Relaxed structures from a DFT study of Ag at the Σ3 (111)[1-10] symmetric tilt grain boundary in bcc Mo

They can include metastable forms and reference structures, such as a clean host or a free molecule. Learned potentials proposed many of the starting structures, and made any amorphous part.

A bicrystal and its third vector (AgMo119), relaxed in r2SCAN:
120
Lattice="8.9117 0 0.0018 4.4559 7.7178 0.0002 0.0057 -0.0025 27.8523" pbc="T T T"
Mo 3.342 1.928 0.006
Mo 7.798 1.929 0.006
Mo 5.57 5.787 0.005
Mo 10.025 5.787 0.006
Mo 1.125 0.638 1.226
Mo 5.583 0.638 1.227
Mo 3.354 4.499 1.227
Mo 7.81 4.498 1.227
Mo 5.582 3.212 1.922
Mo 10.037 3.212 1.922
Mo 7.809 7.07 1.922
Mo 12.265 7.071 1.927
Mo 3.354 1.925 2.87
Mo 7.81 1.923 2.871
Mo 5.58 5.785 2.871
Mo 10.04 5.785 2.871
Mo 1.127 0.64 3.795
Mo 5.581 0.64 3.795
Mo 3.354 4.496 3.795
Mo 7.81 4.498 3.795
Mo 5.584 3.212 4.687
Mo 10.037 3.212 4.687
Mo 7.811 7.069 4.687
Mo 12.267 7.07 4.691
Mo 3.355 1.925 5.589
Mo 7.811 1.924 5.584
Mo 5.582 5.785 5.584
Mo 10.04 5.785 5.584
Mo 1.131 0.641 6.512
Mo 5.579 0.641 6.512
Mo 3.355 4.493 6.512
Mo 7.81 4.498 6.513
Mo 5.587 3.214 7.416
Mo 10.035 3.214 7.416
Mo 7.811 7.066 7.416
Mo 12.266 7.07 7.424
Mo 3.355 1.925 8.334
Mo 7.811 1.919 8.34
Mo 5.578 5.787 8.34
Mo 10.044 5.787 8.34
Mo 1.132 0.642 9.245
Mo 5.577 0.642 9.245
Mo 3.355 4.491 9.245
Mo 7.811 4.498 9.243
Mo 5.59 3.216 10.132
Mo 10.031 3.216 10.131
Mo 7.81 7.062 10.131
Mo 12.266 7.07 10.152
Mo 3.355 1.925 11.059
Mo 7.81 1.908 11.06
Mo 5.568 5.792 11.06
Mo 10.053 5.793 11.06
Mo 1.139 0.646 12.024
Mo 5.57 0.646 12.025
Mo 3.354 4.484 12.025
Mo 7.81 4.498 11.992
Mo 5.633 3.24 12.688
Mo 9.988 3.241 12.684
Mo 7.811 7.013 12.687
Mo 12.267 7.07 12.712
Ag 3.348 1.927 13.932
Mo 7.803 1.917 13.931
Mo 5.568 5.79 13.931
Mo 10.039 5.79 13.932
Mo 5.619 3.243 15.179
Mo 9.975 3.243 15.175
Mo 7.796 7.015 15.178
Mo 12.252 7.072 15.152
Mo 1.125 0.648 15.839
Mo 5.556 0.648 15.839
Mo 3.341 4.486 15.839
Mo 7.797 4.5 15.871
Mo 3.34 1.927 16.805
Mo 7.796 1.91 16.804
Mo 5.553 5.795 16.804
Mo 10.039 5.795 16.804
Mo 5.576 3.218 17.733
Mo 10.017 3.218 17.732
Mo 7.797 7.064 17.733
Mo 12.252 7.072 17.711
Mo 1.118 0.644 18.619
Mo 5.563 0.644 18.619
Mo 3.34 4.493 18.619
Mo 7.796 4.5 18.62
Mo 3.34 1.927 19.529
Mo 7.796 1.921 19.524
Mo 5.563 5.789 19.524
Mo 10.029 5.789 19.524
Mo 5.572 3.216 20.448
Mo 10.02 3.216 20.448
Mo 7.796 7.068 20.448
Mo 12.252 7.072 20.44
Mo 1.116 0.643 21.352
Mo 5.564 0.643 21.352
Mo 3.34 4.495 21.352
Mo 7.796 4.5 21.35
Mo 3.34 1.927 22.275
Mo 7.796 1.926 22.279
Mo 5.567 5.787 22.279
Mo 10.025 5.787 22.279
Mo 5.569 3.214 23.177
Mo 10.023 3.214 23.177
Mo 7.796 7.071 23.176
Mo 12.252 7.072 23.173
Mo 1.114 0.641 24.069
Mo 5.567 0.641 24.069
Mo 3.341 4.498 24.069
Mo 7.797 4.5 24.069
Mo 3.34 1.927 24.994
Mo 7.796 1.924 24.993
Mo 5.566 5.787 24.993
Mo 10.026 5.787 24.993
Mo 5.57 3.213 25.942
Mo 10.025 3.213 25.941
Mo 7.797 7.071 25.942
Mo 12.253 7.072 25.937
Mo 1.112 0.64 26.637
Mo 5.57 0.64 26.637
Mo 3.341 4.5 26.637
Mo 7.797 4.499 26.637

A bicrystal and its third vector (AgMo59), relaxed in r2SCAN:
60
Lattice="4.4559 0 -0.0021 0 7.7178 -0.0094 -0.0134 -0.034 27.8568" pbc="T T T"
Mo 3.343 1.934 0.006
Mo 1.115 5.791 0.008
Mo 1.101 0.651 1.227
Mo 3.329 4.51 1.227
Mo 1.102 3.224 1.922
Mo 3.329 7.081 1.924
Mo 3.328 1.935 2.871
Mo 1.1 5.799 2.873
Mo 1.101 0.651 3.793
Mo 3.329 4.508 3.794
Mo 1.1 3.225 4.691
Mo 3.328 7.082 4.693
Mo 3.328 1.936 5.588
Mo 1.1 5.798 5.586
Mo 1.101 0.655 6.511
Mo 3.328 4.505 6.511
Mo 1.101 3.228 7.418
Mo 3.329 7.078 7.423
Mo 3.329 1.933 8.333
Mo 1.101 5.802 8.337
Mo 1.101 0.657 9.244
Mo 3.329 4.504 9.242
Mo 1.101 3.232 10.134
Mo 3.329 7.072 10.146
Mo 3.33 1.912 11.056
Mo 1.102 5.812 11.052
Mo 3.329 4.488 12.025
Mo 1.101 0.664 12.05
Mo 1.102 3.281 12.666
Mo 3.329 7.022 12.679
Ag 3.329 1.869 13.935
Mo 1.101 5.758 13.939
Mo 1.1 3.194 15.229
Mo 3.328 6.939 15.157
Mo 1.1 0.586 15.823
Mo 3.328 4.416 15.849
Mo 3.328 1.829 16.812
Mo 1.1 5.733 16.819
Mo 1.101 3.16 17.742
Mo 3.329 6.999 17.719
Mo 1.101 0.576 18.624
Mo 3.329 4.427 18.627
Mo 3.329 1.855 19.536
Mo 1.101 5.725 19.534
Mo 3.33 7 20.448
Mo 1.102 3.15 20.458
Mo 1.102 0.577 21.358
Mo 3.33 4.428 21.358
Mo 3.33 1.857 22.281
Mo 1.102 5.72 22.286
Mo 1.102 3.146 23.181
Mo 3.33 7.003 23.18
Mo 1.102 0.574 24.075
Mo 3.329 4.429 24.075
Mo 3.33 1.856 24.996
Mo 1.102 5.719 25
Mo 3.329 7.003 25.947
Mo 1.101 3.146 25.953
Mo 1.101 0.572 26.642
Mo 3.329 4.432 26.642

A bicrystal and its third vector (AgMo29), relaxed in r2SCAN:
30
Lattice="4.4559 0 -0.0029 2.2279 3.8589 -0.0034 -0.0181 -0.0144 27.8959" pbc="T T T"
Mo 3.34 1.932 0.006
Mo 1.091 0.634 1.226
Mo 5.548 3.208 1.918
Mo 3.319 1.92 2.868
Mo 1.092 0.634 3.793
Mo 5.548 3.206 4.69
Mo 3.32 1.92 5.586
Mo 1.093 0.634 6.506
Mo 5.549 3.206 7.419
Mo 3.321 1.92 8.323
Mo 1.093 0.633 9.242
Mo 5.549 3.206 10.137
Mo 3.321 1.918 11.056
Mo 1.092 0.632 12.068
Mo 5.548 3.205 12.61
Ag 3.322 1.918 13.954
Mo 5.553 3.203 15.299
Mo 1.097 0.631 15.84
Mo 3.324 1.917 16.852
Mo 5.551 3.203 17.771
Mo 1.096 0.63 18.667
Mo 3.324 1.916 19.586
Mo 5.552 3.202 20.49
Mo 1.096 0.629 21.403
Mo 3.324 1.915 22.323
Mo 5.552 3.201 23.219
Mo 1.096 0.628 24.115
Mo 3.325 1.915 25.041
Mo 5.552 3.2 25.991
Mo 1.097 0.628 26.682
